Relaxed crystal structures

Tb5NiS4 (C2/m), relaxed in r2SCAN:
{"group": "C2/m", "cell": {"a": 13.247, "b": 3.857, "c": 9.751, "beta": 119.97}, "sites": [["Tb", "2a", 0, 0, 0], ["Tb", "4i", 0.1957, 0, 0.793], ["Tb", "4i", 0.4059, 0, 0.5937], ["Ni", "2c", 0, 0, 0.5], ["S", "4i", 0.1963, 0, 0.2982], ["S", "4i", 0.3966, 0, 0.0918]]}

Dy5BS4 (I4/m), relaxed in r2SCAN:
{"group": "I4/m", "cell": {"a": 8.701, "c": 5.481}, "sites": [["Dy", "2a", 0, 0, 0], ["Dy", "8h", 0.2197, 0.4067, 0], ["B", "2b", 0, 0, 0.5], ["S", "8h", 0.0957, 0.6974, 0]]}

Th5GeS4 (Immm), relaxed in r2SCAN:
{"group": "Immm", "cell": {"a": 4.134, "b": 5.806, "c": 20.365}, "sites": [["Th", "2a", 0, 0, 0], ["Th", "4i", 0, 0, 0.2005], ["Th", "4i", 0, 0, 0.3963], ["Ge", "2d", 0.5, 0, 0.5], ["S", "4j", 0.5, 0, 0.1002], ["S", "4j", 0.5, 0, 0.2973]]}

Ho5GaS4 (I4/m), relaxed in r2SCAN:
{"group": "I4/m", "cell": {"a": 8.806, "c": 5.547}, "sites": [["Ho", "2a", 0, 0, 0], ["Ho", "8h", 0.2007, 0.4004, 0], ["Ga", "2b", 0, 0, 0.5], ["S", "8h", 0.0995, 0.6976, 0]]}

Nd5NiS4 (C2/m), relaxed in r2SCAN:
{"group": "C2/m", "cell": {"a": 13.705, "b": 4.008, "c": 10.087, "beta": 119.8}, "sites": [["Nd", "2a", 0, 0, 0], ["Nd", "4i", 0.1981, 0, 0.7974], ["Nd", "4i", 0.4045, 0, 0.5936], ["Ni", "2c", 0, 0, 0.5], ["S", "4i", 0.1975, 0, 0.2986], ["S", "4i", 0.3985, 0, 0.0957]]}

Tb5ZnS4 (I4/m), relaxed in r2SCAN:
{"group": "I4/m", "cell": {"a": 8.864, "c": 5.602}, "sites": [["Tb", "2a", 0, 0, 0], ["Tb", "8h", 0.1984, 0.3988, 0], ["Zn", "2b", 0, 0, 0.5], ["S", "8h", 0.0991, 0.6969, 0]]}

Ho5SiS4 (I4/m), relaxed in r2SCAN:
{"group": "I4/m", "cell": {"a": 8.781, "c": 5.543}, "sites": [["Ho", "2a", 0, 0, 0], ["Ho", "8h", 0.203, 0.4015, 0], ["Si", "2b", 0, 0, 0.5], ["S", "8h", 0.0999, 0.6977, 0]]}

Sc5SbS4 (Immm), relaxed in r2SCAN:
{"group": "Immm", "cell": {"a": 3.765, "b": 5.403, "c": 18.924}, "sites": [["Sc", "2a", 0, 0, 0], ["Sc", "4i", 0, 0, 0.1996], ["Sc", "4i", 0, 0, 0.3869], ["Sb", "2d", 0.5, 0, 0.5], ["S", "4j", 0.5, 0, 0.1017], ["S", "4j", 0.5, 0, 0.2947]]}

Tl5CeS4 (C2/m), relaxed in r2SCAN:
{"group": "C2/m", "cell": {"a": 18.419, "b": 4.188, "c": 8.464, "beta": 110.44}, "sites": [["Tl", "2a", 0, 0, 0], ["Tl", "4i", 0.3089, 0, 0.1956], ["Tl", "4i", 0.3446, 0, 0.7004], ["Ce", "2c", 0, 0, 0.5], ["S", "4i", 0.1606, 0, 0.5409], ["S", "4i", 0.471, 0, 0.2567]]}

Zr5AsS4 (Immm), relaxed in r2SCAN:
{"group": "Immm", "cell": {"a": 3.742, "b": 5.271, "c": 18.685}, "sites": [["Zr", "2a", 0, 0, 0], ["Zr", "4i", 0, 0, 0.2086], ["Zr", "4i", 0, 0, 0.3967], ["As", "2d", 0.5, 0, 0.5], ["S", "4j", 0.5, 0, 0.1026], ["S", "4j", 0.5, 0, 0.3011]]}
